Relaxed crystal structures

CaMnSiO5 (C2/c), relaxed in r2SCAN+U:
{"group": "C2/c", "cell": {"a": 6.477, "b": 8.561, "c": 6.874, "beta": 114.27}, "sites": [["Ca", "4e", 0, 0.1689, 0.25], ["Mn", "4b", 0, 0.5, 0], ["Si", "4e", 0, 0.8139, 0.25], ["O", "4e", 0, 0.4307, 0.25], ["O", "8f", 0.1895, 0.0673, 0.914], ["O", "8f", 0.3981, 0.2067, 0.387]]}

MnSiO4 (I41md), relaxed in r2SCAN:
{"group": "I4_1md", "cell": {"a": 6.054, "c": 5.555}, "sites": [["Mn", "4a", 0, 0, 0], ["Si", "4a", 0, 0, 0.4997], ["O", "8b", 0, 0.3089, 0.9886], ["O", "8b", 0, 0.3046, 0.5142]]}

Mn2SiO5 (I41/a), relaxed in r2SCAN:
{"group": "I4_1/a", "origin": 2, "cell": {"a": 5.378, "c": 12.206}, "sites": [["Mn", "8c", 0, 0, 0], ["Si", "4b", 0, 0.25, 0.625], ["O", "4a", 0, 0.25, 0.125], ["O", "16f", 0.2478, 0.2148, 0.9461]]}

Mn2SiO5 (C2/c), relaxed in r2SCAN+U:
{"group": "C2/c", "cell": {"a": 7.918, "b": 7.35, "c": 6.996, "beta": 117.74}, "sites": [["Mn", "4b", 0, 0.5, 0], ["Mn", "4d", 0.25, 0.25, 0.5], ["Si", "4e", 0, 0.8875, 0.25], ["O", "4e", 0, 0.3985, 0.25], ["O", "8f", 0.9405, 0.249, 0.8936], ["O", "8f", 0.6871, 0.4887, 0.8874]]}

Mn2SiO5 (Pnnm), relaxed in r2SCAN+U:
{"group": "Pnnm", "cell": {"a": 8.357, "b": 8.06, "c": 5.78}, "sites": [["Mn", "4e", 0, 0, 0.2463], ["Mn", "4g", 0.3788, 0.1391, 0.5], ["Si", "4g", 0.2495, 0.257, 0], ["O", "4g", 0.4219, 0.3665, 0.5], ["O", "4g", 0.4198, 0.3627, 0], ["O", "4g", 0.1113, 0.403, 0], ["O", "8h", 0.2326, 0.1471, 0.2318]]}

Mn4SiO10 (P42/mnm), relaxed in r2SCAN+U:
{"group": "P4_2/mnm", "cell": {"a": 4.349, "c": 14.187}, "sites": [["Si", "2a", 0, 0, 0], ["Mn", "4e", 0, 0, 0.1984], ["Mn", "4e", 0, 0, 0.4021], ["O", "4f", 0.2959, 0.2959, 0], ["O", "8j", 0.3053, 0.3053, 0.1995], ["O", "8j", 0.3108, 0.3108, 0.4062]]}

Mn4SiO10 (P-421m), relaxed in r2SCAN:
{"group": "P-42_1m", "cell": {"a": 4.347, "c": 14.11}, "sites": [["Mn", "2c", 0, 0.5, 0.0507], ["Mn", "2c", 0, 0.5, 0.2542], ["Mn", "2c", 0, 0.5, 0.4499], ["Mn", "2c", 0, 0.5, 0.8468], ["Si", "2c", 0, 0.5, 0.6482], ["O", "4e", 0.3049, 0.8049, 0.0513], ["O", "4e", 0.3104, 0.8104, 0.2577], ["O", "4e", 0.3105, 0.8105, 0.446], ["O", "4e", 0.2955, 0.7955, 0.6479], ["O", "4e", 0.3051, 0.8051, 0.8474]]}

CaMnO3 (Cmcm), relaxed in r2SCAN:
{"group": "Cmcm", "cell": {"a": 2.928, "b": 9.788, "c": 7.146}, "sites": [["Ca", "4c", 0, 0.2567, 0.25], ["Mn", "4a", 0, 0, 0], ["O", "4c", 0, 0.9386, 0.25], ["O", "8f", 0, 0.6246, 0.0475]]}
